Relaxed surfaces of RhPt3Sb4 (P2/m)

Miller indices refer to the conventional cell with roughly a = 5.5 Å, b = 4.1 Å, c = 7.1 Å, beta = 90.1°. A slab's termination, or an adsorbate's site, needn't be the most stable one. Unless it was free, the lattice is the bulk crystal's, which may come from another functional.

A (001) slab (6 Pt, 2 Rh and 8 Sb atoms), relaxed in RPBE with the first 8 atoms held:
16
Lattice="4.1889 0 0 0 5.5992 0 0 0 27.7019" pbc="T T F"
Sb 2.094 1.392 6.043
Rh 0 0.051 7.241
Pt 0 2.831 7.189
Sb 2.094 4.24 8.202
Sb 0 1.377 9.491
Pt 2.094 2.79 10.745
Pt 2.094 5.589 10.745
Sb 0 4.202 11.998
Sb 2.094 1.347 13.179
Pt 0 2.766 14.362
Rh 0 5.586 14.356
Sb 2.094 4.231 15.494
Sb 0 1.338 16.819
Pt 2.094 2.775 17.858
Pt 2.094 5.561 17.925
Sb 0 4.144 19.109

A (001) slab with H added as an adsorbate (1 H, 12 Pt, 4 Rh and 16 Sb atoms), relaxed in RPBE with the first 16 atoms held:
33
Lattice="4.1889 5.5992 0 -4.1889 5.5992 0 0 0 27.7019" pbc="T T F"
Sb 0 4.134 6.043
Sb 0 9.733 6.043
Pt -2.094 5.555 7.218
Pt 2.094 5.555 7.218
Pt -2.094 8.361 7.289
Pt 2.094 8.361 7.289
Sb 0 1.329 8.356
Sb 0 6.929 8.356
Sb -2.094 4.218 9.632
Sb 2.094 4.218 9.632
Pt 0 2.78 10.815
Rh 0 5.579 10.815
Pt 0 8.379 10.815
Rh 0 11.178 10.815
Sb -2.094 6.94 11.998
Sb 2.094 6.94 11.998
Sb 0 4.224 13.186
Sb 0 9.826 13.185
Pt -2.079 2.807 14.388
Pt 2.079 2.807 14.389
Pt -2.074 5.592 14.465
Pt 2.075 5.592 14.467
Sb 0.001 1.389 15.639
Sb 0 7.038 15.655
Sb -2.065 4.238 16.934
Sb 2.066 4.238 16.937
Rh 0 5.688 17.898
Rh 0.002 0.025 17.995
Pt 0 2.801 17.967
Pt 0 8.445 18.099
H 0.005 9.832 19.141
Sb -2.102 6.966 19.161
Sb 2.103 6.966 19.16

A (001) slab with H added as an adsorbate (1 H, 12 Pt, 4 Rh and 16 Sb atoms), relaxed in RPBE with the first 16 atoms held:
33
Lattice="4.1889 5.5992 0 -4.1889 5.5992 0 0 0 27.7019" pbc="T T F"
Sb -2.094 6.992 6.043
Sb 2.094 6.992 6.043
Rh 0 0.051 7.241
Pt 0 2.831 7.189
Rh 0 5.65 7.241
Pt 0 8.43 7.189
Sb -2.094 4.24 8.202
Sb 2.094 4.24 8.202
Sb 0 1.377 9.491
Sb 0 6.976 9.491
Pt -2.094 5.589 10.745
Pt 2.094 5.589 10.745
Pt -2.094 8.389 10.745
Pt 2.094 8.389 10.745
Sb 0 4.202 11.998
Sb 0 9.802 11.998
Sb -2.097 6.934 13.18
Sb 2.092 6.934 13.19
Pt 0.025 2.759 14.355
Rh -4.167 5.57 14.367
Rh -0.027 5.57 14.367
Pt -0.03 8.358 14.355
Sb -2.097 4.184 15.517
Sb 2.092 4.237 15.517
Sb 0.029 1.317 16.79
Sb -0.038 6.916 16.79
Pt -2.099 5.526 17.948
Pt 2.09 8.34 17.942
Pt -2.098 8.385 17.865
Pt 2.09 5.56 18.045
H 2.089 6.967 19.103
Sb -0.002 4.134 19.174
Sb -0.007 9.733 19.174

A (001) slab with S added as an adsorbate (12 Pt, 4 Rh, 1 S and 16 Sb atoms), relaxed in RPBE with the first 16 atoms held:
33
Lattice="4.1889 5.5992 0 -4.1889 5.5992 0 0 0 27.7019" pbc="T T F"
Sb 0 4.134 6.043
Sb 0 9.733 6.043
Pt -2.094 5.555 7.218
Pt 2.094 5.555 7.218
Pt -2.094 8.361 7.289
Pt 2.094 8.361 7.289
Sb 0 1.329 8.356
Sb 0 6.929 8.356
Sb -2.094 4.218 9.632
Sb 2.094 4.218 9.632
Pt 0 2.78 10.815
Rh 0 5.579 10.815
Pt 0 8.379 10.815
Rh 0 11.178 10.815
Sb -2.094 6.94 11.998
Sb 2.094 6.94 11.998
Sb -0.006 4.245 13.184
Sb 0.006 9.844 13.184
Pt -2.094 2.829 14.395
Pt 2.094 2.82 14.366
Pt -2.094 5.621 14.487
Pt 2.094 5.641 14.474
Sb -0.02 1.451 15.727
Sb 0.02 7.051 15.727
Sb 2.094 4.211 16.821
Sb -2.094 4.519 17
Pt 0.014 2.943 18.057
Rh 0.124 5.745 18.068
Rh 4.065 5.745 18.068
Pt -0.014 8.543 18.057
Sb -2.094 7.027 19.102
S 2.094 5.681 19.54
Sb 2.094 8.132 19.652

A (001) slab with S added as an adsorbate (12 Pt, 4 Rh, 1 S and 16 Sb atoms), relaxed in RPBE with the first 16 atoms held:
33
Lattice="4.1889 5.5992 0 -4.1889 5.5992 0 0 0 27.7019" pbc="T T F"
Sb -2.094 6.992 6.043
Sb 2.094 6.992 6.043
Rh 0 0.051 7.241
Pt 0 2.831 7.189
Rh 0 5.65 7.241
Pt 0 8.43 7.189
Sb -2.094 4.24 8.202
Sb 2.094 4.24 8.202
Sb 0 1.377 9.491
Sb 0 6.976 9.491
Pt -2.094 5.589 10.745
Pt 2.094 5.589 10.745
Pt -2.094 8.389 10.745
Pt 2.094 8.389 10.745
Sb 0 4.202 11.998
Sb 0 9.802 11.998
Sb -2.089 6.932 13.188
Sb 2.089 6.932 13.188
Pt 0 2.767 14.31
Rh 0 5.564 14.378
Pt 0 8.352 14.428
Rh 0 11.143 14.385
Sb -2.101 4.215 15.578
Sb 2.101 4.215 15.578
Sb 0 1.41 16.694
Sb 0 6.746 16.819
Pt -2.107 8.35 17.933
Pt 2.107 8.35 17.933
Pt -2.134 5.573 18.066
Pt 2.134 5.573 18.066
Sb 0 4.156 19.118
S 0 11.091 19.504
Sb 0 8.624 19.589

A (001) slab with S added as an adsorbate (12 Pt, 4 Rh, 1 S and 16 Sb atoms), relaxed in RPBE with the first 16 atoms held:
33
Lattice="4.1889 5.5992 0 -4.1889 5.5992 0 0 0 27.7019" pbc="T T F"
Sb 0 4.134 6.043
Sb 0 9.733 6.043
Pt -2.094 5.555 7.218
Pt 2.094 5.555 7.218
Pt -2.094 8.361 7.289
Pt 2.094 8.361 7.289
Sb 0 1.329 8.356
Sb 0 6.929 8.356
Sb -2.094 4.218 9.632
Sb 2.094 4.218 9.632
Pt 0 2.78 10.815
Rh 0 5.579 10.815
Pt 0 8.379 10.815
Rh 0 11.178 10.815
Sb -2.094 6.94 11.998
Sb 2.094 6.94 11.998
Sb 0.001 4.221 13.18
Sb -0.001 9.82 13.18
Pt -2.094 2.814 14.402
Pt 2.094 2.801 14.447
Pt 2.094 5.585 14.443
Pt -2.094 5.599 14.475
Sb -0.008 1.401 15.637
Sb 0.008 7 15.637
Sb -2.094 4.231 16.934
Sb 2.094 4.311 16.965
Rh 0.004 0.083 17.916
Rh -0.004 5.683 17.916
Pt -0.013 2.861 17.961
Pt 0.013 8.461 17.961
Sb -2.094 7.017 19.082
Sb 2.094 7.029 19.113
S -2.094 7.259 21.344

A (001) slab (12 Pt, 4 Rh and 16 Sb atoms), relaxed in RPBE with the first 16 atoms held:
32
Lattice="4.1889 5.5992 0 -4.1889 5.5992 0 0 0 27.7019" pbc="T T F"
Sb 0 4.134 6.043
Sb 0 9.733 6.043
Pt -2.094 5.555 7.218
Pt 2.094 5.555 7.218
Pt -2.094 8.361 7.289
Pt 2.094 8.361 7.289
Sb 0 1.329 8.356
Sb 0 6.929 8.356
Sb -2.094 4.218 9.632
Sb 2.094 4.218 9.632
Pt 0 2.78 10.815
Rh 0 5.579 10.815
Pt 0 8.379 10.815
Rh 0 11.178 10.815
Sb -2.094 6.94 11.998
Sb 2.094 6.94 11.998
Sb 0 4.222 13.179
Sb -0.001 9.82 13.179
Pt -2.095 2.808 14.391
Pt 2.092 2.807 14.389
Pt -2.097 5.585 14.448
Pt 2.094 5.586 14.448
Sb -0.002 1.419 15.631
Sb -0.003 7.016 15.63
Sb -2.098 4.275 16.968
Sb 2.091 4.275 16.969
Rh -0.002 0.094 17.894
Pt -0.005 2.863 17.949
Rh -0.005 5.695 17.895
Pt -0.005 8.462 17.949
Sb -2.1 7.028 19.104
Sb 2.09 7.028 19.104
